Relaxed structures: Mn2ZnC

One point defect at a time was put into Mn2ZnC: Mn vacancy; Zn vacancy; Mn-on-Zn antisite. The perfect cell has 32 atoms. Its lattice was held, and the atoms relaxed.

Mn2ZnC (P63/mmc), spin-polarized, relaxed in r2SCAN+rVV10:
{"group": "P6_3/mmc", "cell": {"a": 2.852, "c": 12.674}, "sites": [["C", "2a", 0, 0, 0], ["Mn", "4f", "1/3", "2/3", 0.5848], ["Zn", "2c", "1/3", "2/3", 0.25]]}

A neutral Mn vacancy in Mn2ZnC (P63/mmc), 32-atom cell, spin-polarized, relaxed in r2SCAN:
{"group": "P3m1", "cell": {"a": 5.727, "c": 12.731}, "sites": [["C", "1b", "1/3", "2/3", 0.5024], ["C", "1b", "1/3", "2/3", 0.9999], ["C", "3d", 0.3336, 0.1668, 0], ["C", "3d", 0.3412, 0.1706, 0.4979], ["Mn", "1a", 0, 0, 0.9137], ["Mn", "1c", "2/3", "1/3", 0.0858], ["Mn", "1c", "2/3", "1/3", 0.4091], ["Mn", "3d", 0.1623, 0.3247, 0.4228], ["Mn", "3d", 0.1663, 0.3326, 0.0843], ["Mn", "3d", 0.5005, 0.001, 0.9156], ["Mn", "3d", 0.502, 0.0039, 0.5824], ["Zn", "1a", 0, 0, 0.2533], ["Zn", "1c", "2/3", "1/3", 0.7477], ["Zn", "3d", 0.0066, 0.5033, 0.2511], ["Zn", "3d", 0.169, 0.3379, 0.7473]]}

A neutral Mn vacancy in Mn2ZnC (P63/mmc), 32-atom cell, spin-polarized, relaxed in PBEsol:
{"group": "P3m1", "cell": {"a": 5.623, "c": 12.459}, "sites": [["C", "1b", "1/3", "2/3", 0.5028], ["C", "1b", "1/3", "2/3", 0.9999], ["C", "3d", 0.329, 0.1645, 0.5033], ["C", "3d", 0.3328, 0.1664, 0.9985], ["Mn", "1a", 0, 0, 0.9145], ["Mn", "1c", "2/3", "1/3", 0.0834], ["Mn", "1c", "2/3", "1/3", 0.4216], ["Mn", "3d", 0.0007, 0.5004, 0.9146], ["Mn", "3d", 0.1631, 0.3262, 0.4225], ["Mn", "3d", 0.1661, 0.3322, 0.0832], ["Mn", "3d", 0.5036, 0.0071, 0.5784], ["Zn", "1a", 0, 0, 0.252], ["Zn", "1c", "2/3", "1/3", 0.7456], ["Zn", "3d", 0.1666, 0.3332, 0.7453], ["Zn", "3d", 0.5004, 0.0008, 0.2531]]}

A neutral Mn vacancy in Mn2ZnC (P63/mmc), 32-atom cell, spin-polarized, relaxed in r2SCAN+rVV10:
{"group": "P3m1", "cell": {"a": 5.705, "c": 12.674}, "sites": [["C", "1b", "1/3", "2/3", 0.5024], ["C", "1b", "1/3", "2/3", 0.9997], ["C", "3d", 0.3336, 0.1668, 0], ["C", "3d", 0.3405, 0.1702, 0.4984], ["Mn", "1a", 0, 0, 0.9133], ["Mn", "1c", "2/3", "1/3", 0.0863], ["Mn", "1c", "2/3", "1/3", 0.4091], ["Mn", "3d", 0.1625, 0.3251, 0.4223], ["Mn", "3d", 0.1663, 0.3327, 0.0847], ["Mn", "3d", 0.5005, 0.0011, 0.915], ["Mn", "3d", 0.5017, 0.0035, 0.583], ["Zn", "1a", 0, 0, 0.2532], ["Zn", "1c", "2/3", "1/3", 0.7477], ["Zn", "3d", 0.0067, 0.5034, 0.2512], ["Zn", "3d", 0.1682, 0.3364, 0.747]]}

A neutral Zn vacancy in Mn2ZnC (P63/mmc), 32-atom cell, spin-polarized, relaxed in r2SCAN:
{"group": "P-6m2", "cell": {"a": 5.727, "c": 12.731}, "sites": [["C", "2g", 0, 0, 0.2516], ["C", "6n", 0.0006, 0.5003, 0.2488], ["Mn", "2h", "1/3", "2/3", 0.1642], ["Mn", "2i", "2/3", "1/3", 0.3323], ["Mn", "6n", 0.1676, 0.3352, 0.3342], ["Mn", "6n", 0.3301, 0.1651, 0.1645], ["Zn", "1d", "1/3", "2/3", 0.5], ["Zn", "3j", 0.1693, 0.3386, 0], ["Zn", "3k", 0.3332, 0.1666, 0.5]]}

A neutral Zn vacancy in Mn2ZnC (P63/mmc), 32-atom cell, spin-polarized, relaxed in PBEsol:
{"group": "P-6m2", "cell": {"a": 5.623, "c": 12.459}, "sites": [["C", "2h", "1/3", "2/3", 0.2491], ["C", "6n", 0.3332, 0.1666, 0.2484], ["Mn", "2g", 0, 0, 0.332], ["Mn", "2i", "2/3", "1/3", 0.1656], ["Mn", "6n", 0.1677, 0.3354, 0.1647], ["Mn", "6n", 0.5005, 0.0011, 0.3328], ["Zn", "1f", "2/3", "1/3", 0.5], ["Zn", "3j", 0.5022, 0.0044, 0], ["Zn", "3k", 0.1662, 0.3324, 0.5]]}

A neutral Zn vacancy in Mn2ZnC (P63/mmc), 32-atom cell, spin-polarized, relaxed in r2SCAN+rVV10:
{"group": "P-6m2", "cell": {"a": 5.705, "c": 12.674}, "sites": [["C", "2h", "1/3", "2/3", 0.2512], ["C", "6n", 0.3338, 0.1669, 0.249], ["Mn", "2g", 0, 0, 0.333], ["Mn", "2i", "2/3", "1/3", 0.1639], ["Mn", "6n", 0.1678, 0.3355, 0.1637], ["Mn", "6n", 0.5008, 0.0015, 0.3347], ["Zn", "1f", "2/3", "1/3", 0.5], ["Zn", "3j", 0.5032, 0.0064, 0], ["Zn", "3k", 0.1668, 0.3336, 0.5]]}

A neutral Mn-on-Zn antisite in Mn2ZnC (P63/mmc), 32-atom cell, spin-polarized, relaxed in r2SCAN:
{"group": "P-6m2", "cell": {"a": 5.727, "c": 12.731}, "sites": [["C", "2h", "1/3", "2/3", 0.2516], ["C", "6n", 0.3325, 0.1663, 0.2515], ["Mn", "1a", 0, 0, 0], ["Mn", "2g", 0, 0, 0.337], ["Mn", "2i", "2/3", "1/3", 0.1631], ["Mn", "6n", 0.1668, 0.3335, 0.1684], ["Mn", "6n", 0.5004, 0.0007, 0.3353], ["Zn", "1f", "2/3", "1/3", 0.5], ["Zn", "3j", 0.0109, 0.5054, 0], ["Zn", "3k", 0.1668, 0.3336, 0.5]]}

A neutral Mn-on-Zn antisite in Mn2ZnC (P63/mmc), 32-atom cell, spin-polarized, relaxed in PBEsol:
{"group": "P-6m2", "cell": {"a": 5.623, "c": 12.459}, "sites": [["C", "2h", "1/3", "2/3", 0.2508], ["C", "6n", 0.334, 0.167, 0.2505], ["Mn", "1a", 0, 0, 0], ["Mn", "2g", 0, 0, 0.3335], ["Mn", "2i", "2/3", "1/3", 0.165], ["Mn", "6n", 0.1662, 0.3325, 0.1676], ["Mn", "6n", 0.5005, 0.001, 0.3342], ["Zn", "1f", "2/3", "1/3", 0.5], ["Zn", "3j", 0.0063, 0.5031, 0], ["Zn", "3k", 0.1662, 0.3324, 0.5]]}

A neutral Mn-on-Zn antisite in Mn2ZnC (P63/mmc), 32-atom cell, spin-polarized, relaxed in r2SCAN+rVV10:
{"group": "P-6m2", "cell": {"a": 5.705, "c": 12.674}, "sites": [["C", "2h", "1/3", "2/3", 0.2519], ["C", "6n", 0.3325, 0.1662, 0.2515], ["Mn", "1a", 0, 0, 0], ["Mn", "2g", 0, 0, 0.3373], ["Mn", "2i", "2/3", "1/3", 0.1625], ["Mn", "6n", 0.1669, 0.3339, 0.168], ["Mn", "6n", 0.5005, 0.0009, 0.3358], ["Zn", "1f", "2/3", "1/3", 0.5], ["Zn", "3j", 0.0106, 0.5053, 0], ["Zn", "3k", 0.1666, 0.3332, 0.5]]}
